Relaxed structures: P-6m2 WC(10-10) on Pm-3m FeCo(110)

4 cells of WC(10-10) on 3 of FeCo(110), with [0001] along [001]; the film is strained by +3.3% and −0.2% in the plane and −0.8% along its normal. The learned potential PET-MAD placed the film on the substrate, for up to three pairs of terminations. DFT then relaxed up to 6 Å on each side of the interface, with the rest of the substrate held and the rest of the film rigid, and the same atoms of each slab alone.

The interface (20 C, 18 Co, 18 Fe and 20 W atoms), relaxed in r2SCAN+rVV10:
76
Lattice="2.8279 0 0 0 11.9979 0 0 0 35.84" pbc="T T F"
Co 1.414 0 6.763
Fe 0 2 6.763
Co 1.414 3.999 6.763
Fe 0 5.999 6.763
Co 1.414 7.999 6.763
Fe 0 9.998 6.763
Fe 0 0 8.762
Co 1.414 2 8.762
Fe 0 3.999 8.762
Co 1.414 5.999 8.762
Fe 0 7.999 8.762
Co 1.414 9.998 8.762
Co 1.414 0 10.762
Fe 0 2 10.762
Co 1.414 3.999 10.762
Fe 0 5.999 10.762
Co 1.414 7.999 10.762
Fe 0 9.998 10.762
Fe 0 0.004 12.767
Co 1.414 2.001 12.78
Fe 0 3.996 12.769
Co 1.414 5.999 12.758
Fe 0 7.999 12.755
Co 1.414 9.999 12.756
Fe 0 9.988 14.747
Fe 0 2.002 14.812
Co 1.414 4.007 14.768
Fe 0 6.013 14.752
Co 1.414 8 14.754
Co 1.414 11.994 14.762
Co 1.414 6.07 16.733
Co 1.414 9.935 16.723
Co 1.413 2 16.817
Fe 0 4.113 16.772
Fe 0 8 16.778
Fe 0 11.892 16.768
C 1.415 4.91 18.425
C 1.415 7.97 18.376
C 1.415 11.04 18.432
C 1.415 1.971 18.7
W 0.001 6.448 19.182
W 0.001 9.497 19.18
W 0.001 0.501 19.294
W 0.001 3.445 19.287
C 1.415 6.474 20.864
C 1.415 9.472 20.864
C 1.415 0.457 20.955
C 1.415 3.49 20.951
W 0.001 4.988 21.727
W 0.001 7.973 21.692
W 0.001 10.957 21.728
W 0.001 1.975 21.759
C 1.415 1.974 23.397
C 1.415 4.974 23.397
C 1.415 7.973 23.397
C 1.415 10.973 23.397
W 0.001 0.474 24.221
W 0.001 3.474 24.221
W 0.001 6.473 24.221
W 0.001 9.473 24.221
C 1.411 0.475 25.889
C 1.411 3.474 25.889
C 1.411 6.474 25.889
C 1.411 9.473 25.889
W 2.827 1.974 26.733
W 2.827 4.973 26.733
W 2.827 7.973 26.733
W 2.827 10.972 26.733
C 1.411 1.974 28.438
C 1.411 4.973 28.438
C 1.411 7.973 28.438
C 1.411 10.972 28.438
W 2.826 0.473 29.126
W 2.826 3.472 29.126
W 2.826 6.472 29.126
W 2.826 9.471 29.126

The strained slab of P-6m2 WC(10-10) alone (20 C and 20 W atoms), relaxed in r2SCAN+rVV10:
40
Lattice="2.8279 0 0 0 11.9979 0 0 0 24" pbc="T T F"
C 1.413 2 6.742
C 1.413 5 6.742
C 1.413 7.999 6.742
C 1.413 10.999 6.742
W 2.827 0.501 7.328
W 2.827 3.5 7.328
W 2.827 6.5 7.328
W 2.827 9.499 7.328
C 1.413 0.501 9.038
C 1.413 3.5 9.038
C 1.413 6.5 9.038
C 1.413 9.499 9.038
W 2.827 2 9.845
W 2.827 5 9.845
W 2.827 7.999 9.845
W 2.827 10.999 9.845
C 1.413 2.001 11.516
C 1.413 5 11.516
C 1.413 8 11.516
C 1.413 10.999 11.516
W 2.827 0.5 12.34
W 2.827 3.5 12.34
W 2.827 6.499 12.34
W 2.827 9.499 12.34
C 1.409 0.501 14.008
C 1.409 3.501 14.008
C 1.409 6.5 14.008
C 1.409 9.5 14.008
W 2.825 2 14.851
W 2.825 5 14.851
W 2.825 7.999 14.851
W 2.825 10.999 14.851
C 1.409 2 16.557
C 1.409 5 16.557
C 1.409 7.999 16.557
C 1.409 10.998 16.557
W 2.824 0.499 17.245
W 2.824 3.499 17.245
W 2.824 6.498 17.245
W 2.824 9.498 17.245
